Relaxed surfaces of YCoC2 (Amm2)

Miller indices refer to the conventional cell with roughly a = 3.6 Å, b = 4.5 Å, c = 6.0 Å. A slab's termination, or an adsorbate's site, needn't be the most stable one. Unless it was free, the lattice is the bulk crystal's, which may come from another functional.

A (100) slab (16 C, 8 Co and 8 Y atoms), relaxed in r2SCAN:
32
Lattice="4.4728 0 0 0 5.9577 0 0 0 29.6265" pbc="T T F"
Y 0 0.001 7.966
C 1.554 1.162 9.441
C 2.919 1.162 9.441
Co 0 2.29 9.447
C 0.688 4.113 9.428
C 3.784 4.113 9.428
Co 2.236 5.268 9.392
Y 2.236 2.981 11.142
Y 0 0.006 11.31
C 1.549 1.154 13.027
C 2.924 1.154 13.027
Co 0 2.295 13.027
C 0.69 4.126 13.017
C 3.783 4.126 13.017
Co 2.236 5.27 13.016
Y 0 0.001 14.838
Y 2.236 2.98 14.789
C 1.547 1.147 16.609
C 2.926 1.147 16.609
Co 0 2.291 16.61
C 0.687 4.133 16.599
C 3.786 4.133 16.599
Co 2.236 5.274 16.599
Y 2.236 2.985 18.317
Y 0 0.002 18.485
C 1.548 1.135 20.198
C 2.925 1.135 20.198
Co 0 2.289 20.235
C 0.682 4.141 20.185
C 3.79 4.141 20.185
Co 2.236 5.269 20.179
Y 2.236 2.979 21.66

A (100) slab (8 C, 4 Co and 4 Y atoms), relaxed in r2SCAN with the first 8 atoms held:
16
Lattice="3.7249 0 0 -1.0395 3.577 0 0 0 27.8357" pbc="T T F"
Co 1.892 1.376 11.232
C 0.01 1.929 11.232
C 0.836 3.029 11.232
Y 0 0 13.022
Co 1.892 1.376 14.813
C 0.01 1.929 14.813
C 0.836 3.029 14.813
Y 0 0 16.604
Co 1.937 1.342 7.657
C 0.012 1.953 7.686
C 0.813 3.02 7.686
Y 3.723 0.002 9.374
C -0.002 1.928 18.436
C 0.833 3.041 18.436
Co 1.875 1.389 18.494
Y -1.038 3.576 20.045

A (111) slab (12 C, 6 Co and 6 Y atoms), relaxed in r2SCAN with the first 8 atoms held:
24
Lattice="3.7249 0 0 1.0395 5.0619 0 0 0 29.1247" pbc="T T F"
C 1.85 0.88 12.712
C 2.676 0.103 13.491
Y 3.725 2.534 13.59
Co 1.833 4.774 13.882
C 1.85 3.414 15.243
C 2.676 2.637 16.021
Y 2.685 0.006 16.121
Co 0.793 2.246 16.413
C 2.871 1.011 7.988
C 3.735 0.099 8.444
Y 1.057 2.492 8.51
Co 2.867 4.735 8.853
C 2.89 3.368 10.16
C 3.719 2.614 10.958
Y 4.755 5.056 11.053
Co 1.828 2.233 11.355
C 0.806 0.892 17.772
C 1.639 0.14 18.563
Y 2.678 2.558 18.628
Co 4.51 4.813 19.012
C 0.88 3.504 20.368
Y 1.612 0.102 21.109
C 1.694 2.668 21.151
Co 3.48 2.399 21.296

A (102) slab (14 C, 7 Co and 7 Y atoms), relaxed in r2SCAN with the first 12 atoms held:
28
Lattice="4.4728 0 0 -2.2364 4.6585 0 0 0 29.9189" pbc="T T F"
Co 2.236 0.937 12.231
Y 0 2.753 12.848
C 0.688 0.208 13.108
C 3.785 0.208 13.108
Co 2.236 3.691 14.521
Y 2.236 0.849 15.138
C -0.688 2.961 15.398
C 0.688 2.961 15.398
Co 0 1.786 16.811
Y 2.236 3.602 17.428
C 1.548 1.057 17.688
C 2.924 1.057 17.688
Co 2.236 4.614 7.972
Y 2.236 1.822 8.3
C -0.683 3.973 8.471
C 0.683 3.973 8.471
Co 0 2.751 9.838
Y 2.236 4.614 10.612
C 1.543 2.068 10.784
C 2.93 2.068 10.784
Co 0 4.565 19.142
Y 0 1.719 19.654
C -1.549 3.838 20.022
C 1.549 3.838 20.022
Co 2.236 2.649 21.417
Y 0 4.506 21.929
C -0.648 1.979 22.158
C 0.648 1.979 22.158

A (211) slab (28 C, 14 Co and 14 Y atoms), relaxed in r2SCAN with the first 20 atoms held:
56
Lattice="7.4499 0 0 -1.646 8.0004 0 0 0 26.5093" pbc="T T F"
C -0.01 4.13 11.59
C 3.715 4.13 11.59
Co 1.833 3.635 11.838
Co 5.558 3.635 11.838
Y 1.039 6.405 12.454
Y 4.764 6.405 12.454
C 1.85 1.916 12.699
C 5.575 1.916 12.699
C 2.676 0.932 13.192
C 6.401 0.932 13.192
Co 0.793 0.437 13.439
Co 4.518 0.437 13.439
Y 0 3.207 14.055
Y 3.725 3.207 14.055
C -0.836 6.717 14.3
C 2.889 6.717 14.3
C -0.01 5.733 14.793
C 3.715 5.733 14.793
Co 1.833 5.239 15.041
Co 5.558 5.239 15.041
Y 0.018 0.167 7.873
C 2.877 3.558 8.222
C 6.597 3.532 8.309
C 0.021 2.527 8.386
C 3.744 2.582 8.442
Co 1.842 1.961 8.607
Co 5.545 1.977 8.662
Y 4.785 4.73 9.301
Y 1.08 4.768 9.262
C 1.88 0.241 9.404
C 5.567 0.254 9.426
C 4.747 7.235 9.887
C 1.039 7.298 9.995
Co -0.841 6.803 10.164
Co 2.879 6.841 10.251
Y 3.712 1.544 10.764
Y -0.008 1.63 10.894
C -0.835 5.119 11.115
C 2.887 5.113 11.105
Y 4.771 7.99 15.6
Y 2.683 0.059 15.693
C 5.556 3.52 15.931
C 1.844 3.523 15.965
C 2.689 2.551 16.43
C 6.408 2.576 16.482
Co 4.521 2.048 16.712
Co 0.79 2.069 16.776
Y -0.019 4.889 17.134
Y 3.691 4.885 17.175
C 4.598 0.331 17.515
C 0.92 0.348 17.58
Co 1.805 6.986 18.006
C 0.008 7.248 17.973
C 3.75 7.301 18.018
Co 5.559 6.978 18.108
Y 6.419 1.441 18.674
